Relaxed structures: amorphous SiO2/HfO2 with an oxide layer of 75% Yb and 25% La

Each slab has the added oxide between SiO2 below and HfO2 above. Learned potentials melted, quenched and relaxed it. DFT then relaxed only its middle, for up to 12 steps.

A slab (Hf24La2O108Si24Yb6), relaxed in r2SCAN:
164
Lattice="10.5 0 0 0 10.5 0 0 0 29" pbc="T T F"
O 6.786 10.088 5.12
O 1.712 0.873 5.249
O 9.535 0.22 5.326
O 4.285 0.281 5.314
O 4.627 8.132 5.38
O 4.343 5.45 5.627
O 7.779 2.079 5.68
O 3.583 2.873 5.672
O 2.183 6.984 5.695
Si 5.308 9.598 5.731
Si 8.001 0.454 5.858
Si 3.167 1.306 5.881
O 9.868 6.897 6.005
Si 0.483 0.132 6.06
Si 3.774 6.914 6.091
O 8.024 4.979 6.271
O 0.832 9.074 6.334
Si 4.42 4.039 6.455
Si 0.841 7.464 6.483
Si 7.532 3.424 6.604
O 5.934 3.531 6.662
Si 8.569 6.41 6.894
O 7.524 7.674 7.136
O 5.565 9.463 7.328
O 7.997 10.326 7.388
O 0.487 0.898 7.507
O 3.092 1.121 7.486
O 3.866 6.94 7.736
Si 7.041 9.083 7.89
O 8.294 2.97 7.955
O 3.903 4.361 7.969
O 1.005 6.893 8.007
O 9.058 6.115 8.405
Si 1.804 0.98 8.452
Si 3.947 5.738 8.842
Si 10.34 6.78 9.133
O 2.075 10.133 9.291
O 1.712 2.178 9.495
Si 8.5 3.211 9.526
O 6.793 9.008 9.509
O 10.06 3.674 9.646
O 9.963 8.276 9.63
O 5.357 5.708 9.663
O 2.837 5.972 9.962
O 7.495 4.301 10.125
O 4.199 8.881 10.338
O 8.366 1.844 10.378
Si 0.731 2.963 10.481
O 0.351 6.078 10.485
Si 2.811 9.665 10.633
Si 6.029 4.666 10.735
Si 5.777 9.195 10.808
O 5.13 3.387 11.036
O 9.933 10.39 11.019
Si 1.786 5.648 11.116
Si 10.392 8.878 11.061
O 1.698 3.996 11.255
O 1.558 8.726 11.319
O 5.848 0.086 11.605
Si 9.246 1.223 11.603
O 0.098 2.169 11.726
O 3.063 0.181 11.865
O 6.136 8.05 11.927
O 6.351 5.424 12.154
Yb 4.667 1.814 12.294
O 9.672 8.182 12.301
O 2.035 5.974 12.634
O 8.463 1.145 12.967
Si 6.33 6.817 12.961
Yb 2.411 9.187 13.459
Yb 1.556 3.985 13.564
O 7.771 7.046 13.687
O 3.112 2.572 13.782
Si 9.195 7.797 13.801
O 5.987 1.896 13.958
O 5.199 6.82 14.118
O 10.153 3.41 14.239
O 10.346 6.803 14.316
Yb 8.074 2.842 14.415
La 6.789 10.311 14.495
O 1.161 10.26 14.553
O 2.504 7.469 14.749
O 9.013 9.107 14.739
O 4.165 9.569 14.707
Si 1.134 6.779 15.317
O 1.375 5.184 15.544
O 8.57 1.18 15.634
Hf 4.382 7.795 15.636
La 3.552 1.379 15.681
Hf 10.184 0.015 15.824
O 8.22 4.204 16.124
O 0.814 1.707 16.328
Yb 10.335 3.839 16.311
O 6.181 8.276 16.3
O 5.724 0.876 16.495
O 0.723 7.829 16.479
O 3.47 7.179 17.458
O 2.973 2.542 17.717
O 0.25 10.098 17.775
Yb 7.167 4.841 17.926
O 8.459 6.671 17.872
O 8.153 9.944 17.851
O 2.776 10.13 17.918
Hf 7.051 8.169 18.11
Hf 6.722 0.939 18.16
Hf 1.576 8.214 18.224
Hf 1.335 1.396 18.29
O 7.62 2.761 18.251
O 0.151 3.211 18.364
O 5.055 4.451 18.491
O 0.867 6.331 18.68
O 5.753 9.576 18.836
O 5.938 6.733 18.925
O 5.179 1.459 19.35
Hf 4.057 6.317 19.251
Hf 3.938 3.072 19.368
Hf 9.632 6.624 19.509
Hf 9.427 9.982 19.497
Hf 4.015 10.17 19.501
Hf 9.155 2.792 19.557
O 0.212 8.445 19.719
O -0.001 1.179 19.792
O 8.474 4.772 19.827
O 3.093 8.211 19.854
O 8.012 1.047 20.003
O 2.712 1.291 19.987
O 2.954 4.755 19.997
O 8.181 8.261 19.956
O 4.065 2.99 21.609
O 9.316 2.986 21.605
O 4.066 6.489 21.607
O 9.315 6.485 21.605
O 4.065 9.987 21.608
O 9.315 9.984 21.606
O 1.537 2.986 21.804
O 6.788 2.985 21.802
O 1.537 6.488 21.802
O 6.786 6.485 21.801
O 1.537 9.988 21.803
O 6.786 9.986 21.801
Hf 2.649 1.237 22.092
Hf 7.899 1.236 22.087
Hf 2.65 4.739 22.091
Hf 7.901 4.736 22.088
Hf 2.651 8.238 22.09
Hf 7.899 8.236 22.088
Hf 0.062 2.985 23.191
Hf 5.314 2.986 23.193
Hf 0.062 6.485 23.191
Hf 5.313 6.485 23.191
Hf 0.064 9.985 23.192
Hf 5.314 9.985 23.192
O 1.208 1.235 23.615
O 4.016 1.239 23.566
O 6.458 1.235 23.614
O 9.265 1.238 23.563
O 1.207 4.736 23.613
O 4.016 4.742 23.567
O 6.458 4.735 23.613
O 9.266 4.737 23.564
O 1.208 8.236 23.615
O 4.017 8.238 23.567
O 6.459 8.235 23.611
O 9.266 8.236 23.563

A slab (Hf24La2O108Si24Yb6), relaxed in r2SCAN:
164
Lattice="10.5 0 0 0 10.5 0 0 0 29" pbc="T T F"
O 10.209 9.089 5.185
O 7.659 10.104 5.176
O 9.969 1.146 5.273
O 5.818 1.536 5.29
O 5.078 9.391 5.25
O 4.571 6.675 5.367
O 2.568 8.235 5.386
O 1.618 2.688 5.536
O 4.926 4.071 5.737
Si 9.177 10.267 5.706
Si 6.171 0 5.751
O 2.42 5.132 5.777
Si 4.148 8.184 5.84
O 7.561 3.459 5.925
Si 1.2 8.951 5.9
O 1.77 10.483 5.911
Si 0.911 1.338 6.042
Si 6.017 2.934 6.13
Si 4.015 5.354 6.155
Si 1.333 4.062 6.37
O 10.188 4.301 6.377
Si 8.727 3.839 7.014
O 0.701 8.116 7.204
O 9.097 10.41 7.346
O 6.209 0.022 7.381
O 4.386 8.223 7.462
O 0.667 1.459 7.642
O 5.759 2.565 7.7
O 4.184 5.686 7.763
O 1.819 3.884 7.892
O 8.077 5.046 7.875
O 8.884 2.545 7.988
Si 9.695 1.157 8.232
Si 5.887 1.155 8.491
Si 4.749 7.035 8.523
O 6.361 6.863 8.733
Si 0.97 7.788 8.738
O 1.484 6.253 8.923
O 4.48 0.808 9.21
Si 1.499 4.688 9.242
Si 7.326 5.664 9.188
O 10.058 8.055 9.419
O 2.11 8.689 9.405
O 7.003 1.27 9.687
O 10.494 4.268 9.688
O 1.919 0.718 9.832
O 9.828 0.81 9.816
O 4.16 7.307 9.999
O 6.38 4.745 10.127
O 8.47 6.173 10.201
Si 3.428 0.56 10.372
O 2.502 4.196 10.45
Si 8.962 7.664 10.542
Si 2.984 8.195 10.714
O 7.867 8.814 10.678
Si 0.64 0.89 10.776
O 8.658 2.977 11
Si 7.348 1.998 11.106
Si 10.047 3.747 11.145
O 3.637 9.675 11.188
O 0.809 2.502 11.352
O 3.407 1.783 11.5
O 6.069 2.807 11.623
Si 2.449 3.126 11.663
Si 6.058 4.44 11.702
O 2.109 7.443 11.788
O 9.722 7.731 11.993
O 0.429 0.041 12.077
Yb 8.937 9.808 12.168
O 10.377 4.695 12.344
O 4.621 4.835 12.279
O 7.662 1.028 12.362
O 7.207 4.948 12.753
Yb 0.603 6.53 13.052
O 2.546 3.426 13.218
La 3.723 0.897 14.088
O 3.688 8.7 14.094
Hf 4.072 4.546 14.207
O 2.618 6.136 14.231
O 8.394 9.803 14.187
O 5.095 2.712 14.433
Yb 7.184 1.133 14.547
O 9.264 6.56 14.495
Hf 7.5 5.62 14.578
O 5.481 6.057 14.732
Si 2.659 7.664 14.783
O 1.103 8.107 14.789
O 5.655 10.344 14.923
Yb 5.309 8.287 15.384
La 9.485 8.575 15.59
O 7.716 4.13 15.825
O 2.973 3.996 15.949
O 2.729 0.507 16.132
O 7.3 7.4 16.056
O 3.329 7.643 16.345
O 8.19 0.682 16.444
Hf 2.085 3.813 17.558
O 0.705 5.417 17.737
O 0.781 2.094 17.774
Yb 7.239 3.962 17.805
O 5.981 9.078 17.802
Hf 2.153 0.557 17.886
O 5.882 5.701 17.873
O 1.046 9.209 17.918
O 6.322 1.941 18.034
Yb 2.076 7.131 17.969
Hf 7.185 7.288 17.998
Hf 7.414 0.173 18.064
O 8.641 8.75 18.256
O 3.271 2.407 18.469
O 8.468 5.922 18.52
O 3.114 5.184 18.613
O 3.716 0.071 19.103
O 8.942 3.542 19.087
O 8.964 0.5 19.318
Hf 4.915 1.932 19.425
Hf 10.122 5.343 19.386
O 3.634 7.538 19.366
Hf 10.232 9.227 19.417
Hf 10.21 2.1 19.473
Hf 4.753 5.696 19.474
Hf 4.873 9.057 19.521
O 0.512 7.29 19.823
O 5.712 3.828 19.874
O 6.173 7.351 19.942
O 6.136 0.245 19.983
O 0.93 0.353 19.959
O 0.874 3.779 19.984
O 4.894 2.061 21.583
O 10.144 2.058 21.579
O 4.897 5.559 21.582
O 10.149 5.561 21.582
O 4.897 9.062 21.584
O 10.147 9.063 21.582
O 2.172 2.061 21.781
O 7.423 2.059 21.779
O 2.176 5.559 21.78
O 7.425 5.56 21.777
O 2.175 9.061 21.78
O 7.424 9.06 21.786
Hf 1.062 0.309 22.065
Hf 6.312 0.31 22.069
Hf 1.062 3.81 22.066
Hf 6.311 3.81 22.066
Hf 1.064 7.31 22.066
Hf 6.313 7.309 22.067
Hf 3.647 2.059 23.17
Hf 8.899 2.058 23.166
Hf 3.65 5.558 23.169
Hf 8.898 5.559 23.167
Hf 3.649 9.06 23.169
Hf 8.901 9.059 23.17
O 4.945 0.311 23.541
O 10.197 0.311 23.539
O 4.945 3.809 23.539
O 10.194 3.809 23.537
O 4.946 7.308 23.54
O 10.196 7.311 23.538
O 2.504 0.31 23.592
O 7.755 0.312 23.594
O 2.503 3.81 23.595
O 7.753 3.81 23.59
O 2.505 7.31 23.591
O 7.755 7.307 23.593

A slab (Hf24La2O108Si24Yb6), relaxed in r2SCAN:
164
Lattice="10.5 0 0 0 10.5 0 0 0 30" pbc="T T F"
O 7.376 3.233 5.34
O 6.539 0.26 5.748
Si 7.037 1.801 6.125
O 9.09 5.178 6.24
O 6.461 5.6 6.294
Si 7.638 4.477 6.381
O 8.537 1.467 6.653
O 10.352 9.984 6.709
O 4.227 7.091 6.754
O 6.605 8.215 6.812
O 0.634 2.072 6.933
O 5.668 2.308 6.865
O 10.481 7.232 6.968
Si 6.073 9.755 6.964
Si 5.798 6.813 7.123
O 4.453 9.65 7.101
Si 9.944 0.983 7.239
O 2.06 8.692 7.235
O 3.15 3.108 7.33
O 0.946 4.693 7.342
Si 10.15 5.696 7.365
Si 0.469 8.68 7.485
Si 3.575 8.362 7.571
Si 1.544 3.213 7.671
O 7.687 3.846 7.879
Si 4.573 2.698 7.991
O 6.627 10.364 8.38
O 5.784 6.479 8.73
O 9.738 0.863 8.84
O 4.537 1.378 8.947
O 5.279 3.87 8.905
O 9.519 5.755 8.858
O 0.088 8.867 9.067
O 3.736 7.984 9.16
O 1.504 2.949 9.259
Si 6.876 3.673 9.263
Si 5.978 0.838 9.512
O 6.973 2.114 9.74
Si 4.938 7.17 9.92
Si 9.909 10.085 9.863
O 7.633 4.596 10.326
Si 9.066 5.399 10.38
O 8.475 9.625 10.478
O 6.141 7.999 10.639
Si 1.129 3.513 10.759
O 6.007 0.026 10.881
O 10.2 4.283 10.886
O 4.169 6.23 10.932
O 0.539 10.43 10.973
Si 7.014 9.262 11.095
O 2.35 4.358 11.34
O 8.932 6.605 11.393
O 0.72 2.305 11.877
Si 3.753 5.01 11.921
O 4.953 3.988 12.02
Si 1.252 0.742 12.159
O 2.858 0.868 12.274
O 7.207 9.109 12.706
Yb 9.218 2.712 13.162
O 8.074 4.353 13.246
O 5.048 10.298 13.343
O 3.392 5.676 13.38
O 0.553 0.237 13.53
La 8.194 6.75 13.544
Si 3.881 0.927 13.588
O 7.674 1.115 13.577
Si 6.643 10.3 13.699
Yb 6.014 3.859 13.828
O 9.516 8.515 14.023
O 4.746 2.174 14.076
O 5.87 6.208 14.15
Si 0.115 9.478 14.603
Si 4.335 5.988 14.69
O 2.983 0.517 14.868
O 9.925 2.904 15.073
O 1.4 8.585 15.06
O 6.687 9.927 15.27
O 4.543 4.599 15.53
O 3.603 7.14 15.572
O 7.2 3.132 15.651
O 10.11 10.442 15.819
Yb 8.124 1.008 15.874
La 1.271 1.663 16.191
Si 2.424 8.099 16.216
Yb 4.645 0.066 16.354
O 9.591 5.777 16.377
Hf 8.748 3.98 16.667
O 3.112 9.313 16.974
O 6.387 1.242 17.143
O 3.62 1.85 17.107
Yb 5.363 3.332 17.054
O 9.332 2.043 17.404
O 1.686 7.192 17.399
O 7.002 4.769 17.646
Hf 10.215 6.334 18.19
O 1.195 2.452 18.636
O 9.38 4.49 18.58
O 4.512 4.887 18.605
O 8.295 7.125 18.678
O 4.874 7.417 18.651
O 4.884 10.213 18.726
O 1.367 5.248 18.811
O 8.346 10.161 18.763
O 1.158 10.487 18.813
Hf 6.488 6.253 18.924
Hf 3.062 6.363 18.878
Hf 6.623 0.859 19.083
Yb 3.088 1.197 19.086
Hf 9.985 1.244 19.182
O 5.264 2.373 19.295
O 7.985 2.174 19.683
O 10.379 7.896 19.71
O 2.888 7.897 20.12
Hf 8.458 8.735 20.147
Hf 1.255 3.819 20.244
Hf 4.828 8.902 20.235
Hf 1.307 9.19 20.31
Hf 4.611 3.866 20.374
Hf 8.567 3.924 20.353
O 6.616 7.794 20.413
O 2.977 2.742 20.532
O 6.611 4.924 20.566
O 10.171 2.603 20.66
O 3.092 5.272 20.734
O 3.116 10.299 20.79
O 6.484 10.289 20.802
O 10.004 10.263 20.795
O 10.122 5.158 20.862
O 1.329 3.925 22.419
O 4.823 3.926 22.418
O 8.326 3.93 22.413
O 1.324 9.176 22.416
O 4.832 9.177 22.414
O 8.323 9.178 22.416
O 1.325 1.201 22.616
O 4.829 1.201 22.609
O 8.327 1.206 22.6
O 1.329 6.451 22.611
O 4.826 6.453 22.607
O 8.326 6.454 22.609
Hf 3.076 0.088 22.899
Hf 6.579 0.086 22.898
Hf 10.074 0.088 22.9
Hf 3.077 5.336 22.904
Hf 6.575 5.338 22.899
Hf 10.076 5.339 22.899
Hf 1.326 2.674 24.003
Hf 4.828 2.671 24.001
Hf 8.326 2.672 23.995
Hf 1.327 7.922 23.999
Hf 4.828 7.922 23.999
Hf 8.325 7.923 24
O 3.078 1.523 24.427
O 6.581 1.521 24.424
O 10.072 1.524 24.426
O 3.076 3.964 24.377
O 6.575 3.963 24.369
O 10.075 3.966 24.37
O 3.078 6.774 24.427
O 6.575 6.772 24.426
O 10.076 6.774 24.425
O 3.077 9.215 24.368
O 6.576 9.214 24.374
O 10.071 9.215 24.371

A slab (Hf24La2O108Si24Yb6), relaxed in r2SCAN:
164
Lattice="10.5 0 0 0 10.5 0 0 0 29" pbc="T T F"
O 6.931 1.698 5.202
O 6.355 4.455 5.432
O 7.755 9.486 5.427
O 8.863 3.273 5.552
O 6.727 7.056 5.702
Si 7.271 3.165 5.847
O 9.401 7.14 5.79
Si 6.895 0.259 6.004
O 0.881 2.665 6.04
O 5.298 10.439 6.006
O 4.234 6.1 6.117
Si 8.002 7.991 6.088
Si 5.842 5.8 6.247
O 1.516 6.285 6.255
O 3.029 1.208 6.624
O 3.01 3.944 6.647
Si 10.006 3.238 6.689
Si 2.876 5.554 6.84
Si 10.464 6.344 6.796
Si 2.219 2.569 6.958
O 10.113 4.796 7.135
Si 4.367 0.51 7.21
O 7.133 3.147 7.459
O 7.339 0.576 7.563
O 8.03 8.326 7.673
O 6.109 5.636 7.835
O 9.803 2.257 8.007
O 5.075 1.674 8.112
O 10.271 7.116 8.22
O 4.183 9.731 8.172
Si 6.678 1.872 8.33
O 2.779 5.827 8.44
O 1.797 2.549 8.538
Si 8.895 7.682 8.878
O 1.605 8.491 8.893
O 5.903 7.888 9.052
Si 0.42 2.012 9.163
Si 6.332 6.348 9.254
O 0.585 0.441 9.478
Si 2.346 7.106 9.464
Si 4.726 8.891 9.461
O 7.96 6.554 9.648
O 9.555 8.854 9.791
Si 0.609 9.388 9.831
O 7.067 2.022 9.865
O 3.656 7.839 10.078
O 5.495 5.434 10.273
O 0.137 2.912 10.442
O 5.287 9.882 10.607
O 1.453 6.629 10.765
O 1.168 9.171 11.371
Si 7.189 2.266 11.465
O 6.758 3.81 11.809
O 8.709 2.071 11.933
Si 5.53 5.007 11.874
O 7.552 9.162 11.921
Si 10.111 2.896 11.967
Si 0.981 7.638 11.985
Si 6.108 9.972 12.015
O 9.809 7.574 12.144
O 6.375 1.079 12.232
O 4.251 4.374 12.567
O 9.867 4.358 12.559
Yb 8.271 5.745 12.626
O 6.202 6.308 12.552
O 0.693 2.028 12.832
Si 8.837 8.777 12.847
O 5.249 9.296 13.2
O 1.731 7.516 13.386
O 9.52 9.98 13.57
O 4.093 1.212 14.049
O 8.266 7.684 13.989
La 2.87 9.909 14.04
Yb 3.612 3.304 14.295
O 7.551 4.874 14.298
Si 0.685 2.089 14.474
O 1.534 3.418 14.845
Yb 6.031 8.175 14.856
O 9.639 2.272 15.007
O 1.094 0.655 15.096
O 9.752 5.89 15.351
Hf 8.696 4.017 15.491
La 1.676 6.126 15.488
O 7.051 9.998 15.495
Yb 9.261 0.029 15.618
Si 8.967 7.306 15.551
Yb 5.793 1.275 15.688
O 4.008 8.502 15.75
O 3.542 4.947 15.819
O 10.133 8.405 15.878
O 7.175 2.883 16.036
O 4.118 2.424 16.215
O 7.505 7.331 16.231
Hf 3.451 3.745 17.461
O 8.929 4.442 17.556
O 1.524 4.739 17.592
O 1.858 7.261 17.656
O 9.123 9.842 17.718
O 6.104 1.438 17.768
O 5.365 6.989 17.842
Hf 3.75 8.282 17.827
O 9.107 1.988 17.928
O 1.887 2.264 17.986
O 5.418 4.141 17.994
Hf 7.19 3.147 18.133
O 9.176 7.259 18.102
Yb 7.193 8.422 18.166
Hf 0.251 8.594 18.242
O 2.255 9.729 18.172
Hf 0.168 3.318 18.325
O 5.129 9.55 18.373
Hf 8.995 0.597 19.411
Hf 1.949 0.808 19.383
O 3.51 4.762 19.366
Hf 5.41 5.718 19.367
Hf 1.886 5.96 19.372
Hf 5.662 0.6 19.477
O 7.258 4.691 19.527
Hf 8.88 5.86 19.45
O 0.231 10.039 19.641
O 0.123 4.758 19.702
O 7.359 9.965 19.665
O 3.799 1.518 19.828
O 3.598 7.296 19.773
O 0.238 2.033 19.918
O 7.265 2.022 19.905
O 7.19 7.148 19.884
O 0.38 7.351 19.896
O 1.988 0.817 21.535
O 5.491 0.817 21.535
O 8.986 0.811 21.532
O 1.982 6.066 21.533
O 5.489 6.068 21.53
O 8.991 6.061 21.531
O 1.989 3.342 21.724
O 5.488 3.343 21.721
O 8.988 3.337 21.727
O 1.988 8.592 21.724
O 5.488 8.594 21.722
O 8.99 8.588 21.724
Hf 0.238 2.223 22.016
Hf 3.738 2.226 22.016
Hf 7.237 2.224 22.017
Hf 0.237 7.472 22.017
Hf 3.736 7.478 22.013
Hf 7.237 7.475 22.012
Hf 1.988 4.81 23.115
Hf 5.488 4.811 23.112
Hf 8.988 4.809 23.115
Hf 1.988 10.059 23.116
Hf 5.489 10.06 23.115
Hf 8.988 10.057 23.115
O 0.236 0.849 23.487
O 3.738 0.851 23.487
O 7.238 0.851 23.491
O 0.239 3.658 23.542
O 3.739 3.661 23.541
O 7.235 3.661 23.542
O 0.235 6.099 23.492
O 3.736 6.101 23.483
O 7.237 6.102 23.483
O 0.239 8.908 23.543
O 3.739 8.909 23.543
O 7.237 8.909 23.538

A slab (Hf24La2O108Si24Yb6), relaxed in r2SCAN:
164
Lattice="10.5 0 0 0 10.5 0 0 0 29" pbc="T T F"
O 0.493 5.216 5.021
O 2.573 7.153 5.209
O 10.473 7.84 5.464
O 10.097 2.412 5.625
Si 1.056 6.641 5.647
O 5.292 7.533 5.729
O 3.752 9.564 5.761
O 7.954 8.522 5.875
Si 0.107 3.94 6.013
O 7.368 5.939 6.089
Si 3.743 7.962 6.061
O 5.491 1.182 6.228
Si 6.806 7.455 6.345
Si 9.496 8.738 6.417
O 10.063 10.273 6.351
O 2.925 1.389 6.5
Si 4.159 0.345 6.654
Si 9.605 1.288 6.733
O 1.523 3.655 6.718
O 8.011 1.134 6.761
O 6.892 3.44 6.882
O 9.396 4.462 6.951
Si 7.82 4.749 7.115
Si 6.64 1.864 7.159
O 1.114 6.364 7.239
Si 2.595 2.684 7.391
O 3.295 7.754 7.626
O 3.906 3.559 7.71
O 6.683 7.696 7.957
O 9.544 8.254 7.978
O 10.08 1.79 8.227
O 5.128 5.672 8.178
O 4.412 10.347 8.19
Si 2.109 6.927 8.371
O 7.615 5.301 8.633
O 6.284 1.548 8.724
O 2.072 2.208 8.827
Si 4.027 4.717 8.831
Si 6.416 6.373 8.841
O 2.721 5.702 9.224
O 1.291 7.841 9.437
Si 10.08 7.785 9.412
Si 5.279 0.456 9.499
Si 0.571 2.097 9.455
O 9.836 6.249 9.83
O 10.479 3.494 10.082
O 4.577 4.191 10.208
O 5.921 9.585 10.178
O 6.311 6.935 10.34
O 0.619 0.771 10.376
O 9.729 8.927 10.48
O 4.623 1.272 10.703
Si 9.921 4.878 10.773
Si 5.8 8.273 11.136
Si 0.072 10.07 11.314
O 8.471 4.692 11.432
Yb 2.299 7.456 11.475
O 4.274 7.928 11.629
Yb 4.708 3.031 11.839
O 0.644 5.294 11.788
O 1.278 9.209 12.084
O 2.736 3.521 12.303
O 9.707 0.214 12.461
O 6.755 8.378 12.457
O 7.386 2.787 12.84
Si 7.506 4.399 12.762
O 5.942 4.92 12.8
Si 1.768 4.638 12.864
O 2.586 6.075 12.98
Yb 8.435 1.136 13.811
O 8.358 5.258 13.879
Yb 4.511 6.234 13.962
O 1.252 1.54 14.083
Si 6.756 8.731 14.056
O 0.904 4.213 14.202
Yb 0.994 10.057 14.197
O 6.95 10.275 14.354
O 5.307 8.241 14.618
O 7.811 7.711 14.859
O 9.577 9.966 14.931
Si 0.656 2.724 14.981
O 3.629 4.619 14.963
Si 8.605 6.263 15.112
O 9.547 2.478 15.225
O 10.1 6.859 15.448
O 3.034 7.253 15.383
O 6.055 2.751 15.738
O 1.207 9.348 16.216
O 1.548 2.895 16.326
Hf 4.904 4.168 16.349
O 5.5 6.085 16.296
O 8.132 5.459 16.445
Hf 9.809 8.77 16.45
La 1.708 5.713 16.465
Hf 4.403 8.107 16.48
La 7.746 2.238 17.095
O 3.727 9.805 17.181
O 9.094 10.407 17.72
O 3.505 4.2 17.855
O 8.427 7.831 17.86
Hf 7.021 6.116 17.95
O 0.524 7.789 17.997
O 5.909 7.951 18.04
O 6.383 0.568 18.061
O 6.239 4.188 18.091
O 3.27 7.363 18.141
O 0.608 4.316 18.194
Hf 2.009 9.292 18.213
O 1.217 0.742 18.323
Hf 1.85 2.702 18.336
Hf 7.366 9.461 18.597
O 8.944 2.416 19.132
O 8.515 5.753 19.353
Hf 10.024 0.623 19.55
Yb 4.738 0.659 19.525
O 3.473 2.371 19.468
Hf 4.839 3.948 19.597
Hf 9.856 7.587 19.625
Hf 9.84 4.222 19.682
Hf 4.559 7.838 19.671
O 3.366 9.44 19.773
O 5.552 5.962 19.912
O 0.688 9.335 20.019
O 8.697 9.448 20.042
O 0.726 2.502 20.116
O 5.958 2.459 20.15
O 5.962 9.326 20.126
O 0.496 5.983 20.19
O 4.739 0.676 21.741
O 9.99 0.673 21.737
O 4.739 4.18 21.743
O 9.991 4.175 21.733
O 4.739 7.676 21.744
O 9.988 7.674 21.734
O 2.019 0.673 21.94
O 7.269 0.672 21.927
O 2.02 4.172 21.937
O 7.269 4.173 21.928
O 2.019 7.675 21.939
O 7.266 7.671 21.935
Hf 0.906 2.422 22.222
Hf 6.154 2.422 22.218
Hf 0.907 5.923 22.219
Hf 6.152 5.92 22.226
Hf 0.905 9.422 22.222
Hf 6.154 9.423 22.221
Hf 3.493 0.673 23.328
Hf 8.74 0.67 23.319
Hf 3.492 4.173 23.329
Hf 8.742 4.17 23.318
Hf 3.492 7.673 23.33
Hf 8.743 7.669 23.32
O 4.789 2.426 23.695
O 7.596 2.42 23.742
O 10.037 2.425 23.693
O 2.346 5.923 23.75
O 4.789 5.923 23.705
O 7.597 5.918 23.748
O 10.038 5.92 23.69
O 4.791 9.425 23.699
O 7.597 9.424 23.743
O 10.038 9.419 23.693
O 2.347 2.423 23.754
O 2.348 9.423 23.753

A slab (Hf24La2O108Si24Yb6), relaxed in r2SCAN:
164
Lattice="10.5 0 0 0 10.5 0 0 0 29" pbc="T T F"
O 1.396 0.926 5.155
O 4.021 1.155 5.197
O 2.792 8.955 5.202
O 6.609 2.054 5.35
O 0.823 3.657 5.46
Si 2.76 0.124 5.615
O 9.337 1.757 5.602
O 4.731 3.863 5.725
O 4.261 6.503 5.652
Si 0.438 2.083 5.845
Si 5.057 2.26 5.883
O 1.676 6.366 6.049
Si 2.963 7.455 6.033
O 9.622 5.495 6.262
Si 7.914 2.068 6.355
Si 0.707 5.04 6.399
Si 5.08 5.308 6.45
O 6.716 5.609 6.463
Si 8.201 5.135 7.032
O 8.079 3.522 7.06
O 2.84 0.066 7.234
O 0.707 1.94 7.427
O 7.493 1.018 7.546
O 5.08 1.998 7.496
O 3.342 8.028 7.51
O 5.368 9.921 7.809
O 1.086 4.467 7.911
O 4.499 5.243 7.979
Si 3.788 9.513 8.003
Si 6.01 0.874 8.225
O 8.447 5.785 8.489
Si 0.792 3.009 8.63
Si 4.702 5.576 9.534
O 3.449 9.394 9.585
O 2.034 2.706 9.678
O 6.143 6.28 9.72
O 6.061 1.056 9.812
O 10.202 2.941 9.861
Si 7.714 5.967 9.936
O 3.583 6.622 10.088
O 4.611 4.207 10.38
Si 3.135 8.131 10.555
O 7.864 4.522 10.652
O 8.291 7.17 10.846
O 1.534 7.94 10.813
O 7.657 9.741 10.893
Si 0.986 2.741 10.973
Si 6.907 0.651 11.147
O 8.035 1.849 11.375
Si 7.721 3.416 11.791
Si 4.594 3.51 11.839
Si 8.246 8.511 11.794
O 0.998 1.48 11.972
O 3.79 2.136 12.032
O 1.15 4.022 11.966
O 3.814 8.418 11.961
O 9.845 8.966 11.962
Si 0.578 7.955 12.123
O 6.168 3.39 12.326
O 5.988 0.596 12.432
O 0.271 6.447 12.552
Yb 4.04 10.477 12.75
O 3.926 4.472 12.958
Yb 2.769 6.241 12.954
O 8.608 3.722 13.087
O 1.593 8.442 13.346
O 7.659 8.414 13.258
La 9.725 0.991 13.569
Yb 2.285 2.873 13.637
Hf 10.384 4.725 13.731
O 5.018 9.327 14.215
O 0.257 2.861 14.343
O 1.797 5.085 14.389
O 3.155 0.964 14.493
O 3.879 6.832 14.638
O 7.746 0.744 14.829
La 6.458 2.57 14.854
Si 1.334 8.906 14.921
O 0.394 10.159 14.922
O 9.508 5.657 15.215
Si 4.248 8.311 15.204
Yb 7.087 9.236 15.157
O 2.802 8.993 15.624
O 2.822 3.072 15.719
O 0.751 7.613 15.728
Si 3.394 1.558 16.026
Yb 3.562 5.091 16.095
Si 9.802 6.931 16.134
O 5.417 4.114 16.199
O 8.632 8.048 16.163
O 4.985 1.555 16.334
O 5.398 8.184 16.313
O 2.677 1.187 17.442
O 3.545 6.596 17.712
O 10.103 6.689 17.72
O 7.157 1.801 17.88
O 10.4 1.63 18.049
O 6.978 9.504 18.005
Hf 5.499 3.082 18.068
O 3.413 3.942 18.075
O 0 4.104 18.078
O 7.208 4.235 18.131
Yb 1.736 8.149 18.137
O 10.371 9.293 18.132
O 6.961 6.98 18.152
O 3.557 9.249 18.185
Hf 1.594 2.798 18.374
Hf 5.249 8.109 18.383
Hf 8.61 8.199 18.42
Hf 8.795 2.86 18.524
O 5.049 1.435 19.29
Hf 3.417 0.208 19.526
Hf 10.456 0.218 19.549
Hf 6.902 0.369 19.484
Hf 3.437 5.469 19.51
Hf 10.45 5.528 19.547
Hf 6.982 5.601 19.593
O 1.672 6.604 19.561
O 1.761 1.444 19.805
O 5.101 6.666 19.806
O 8.673 1.433 19.893
O 5.276 4.158 19.881
O 8.787 6.721 19.851
O 1.705 4.126 20.005
O 1.694 9.434 19.986
O 5.284 9.471 20.018
O 8.639 9.462 20.018
O 8.784 4.182 20.063
O 3.468 0.082 21.657
O 6.958 0.082 21.657
O 10.458 0.082 21.655
O 3.466 5.331 21.656
O 6.96 5.332 21.656
O 10.463 5.333 21.654
O 3.464 2.801 21.846
O 6.967 2.802 21.848
O 10.463 2.802 21.844
O 3.462 8.052 21.855
O 6.956 8.051 21.856
O 10.458 8.053 21.858
Hf 1.714 3.916 22.133
Hf 5.215 3.919 22.133
Hf 8.714 3.917 22.134
Hf 1.71 9.164 22.139
Hf 5.21 9.169 22.144
Hf 8.707 9.165 22.141
Hf 3.462 1.33 23.239
Hf 6.962 1.331 23.241
Hf 10.46 1.329 23.238
Hf 3.461 6.577 23.244
Hf 6.957 6.576 23.245
Hf 10.459 6.576 23.244
O 1.71 0.03 23.611
O 5.211 0.034 23.62
O 8.708 0.031 23.614
O 1.71 5.277 23.61
O 5.211 5.279 23.614
O 8.711 5.279 23.612
O 1.711 2.472 23.657
O 5.213 2.476 23.659
O 8.715 2.474 23.663
O 1.71 7.72 23.667
O 5.207 7.723 23.673
O 8.706 7.72 23.668
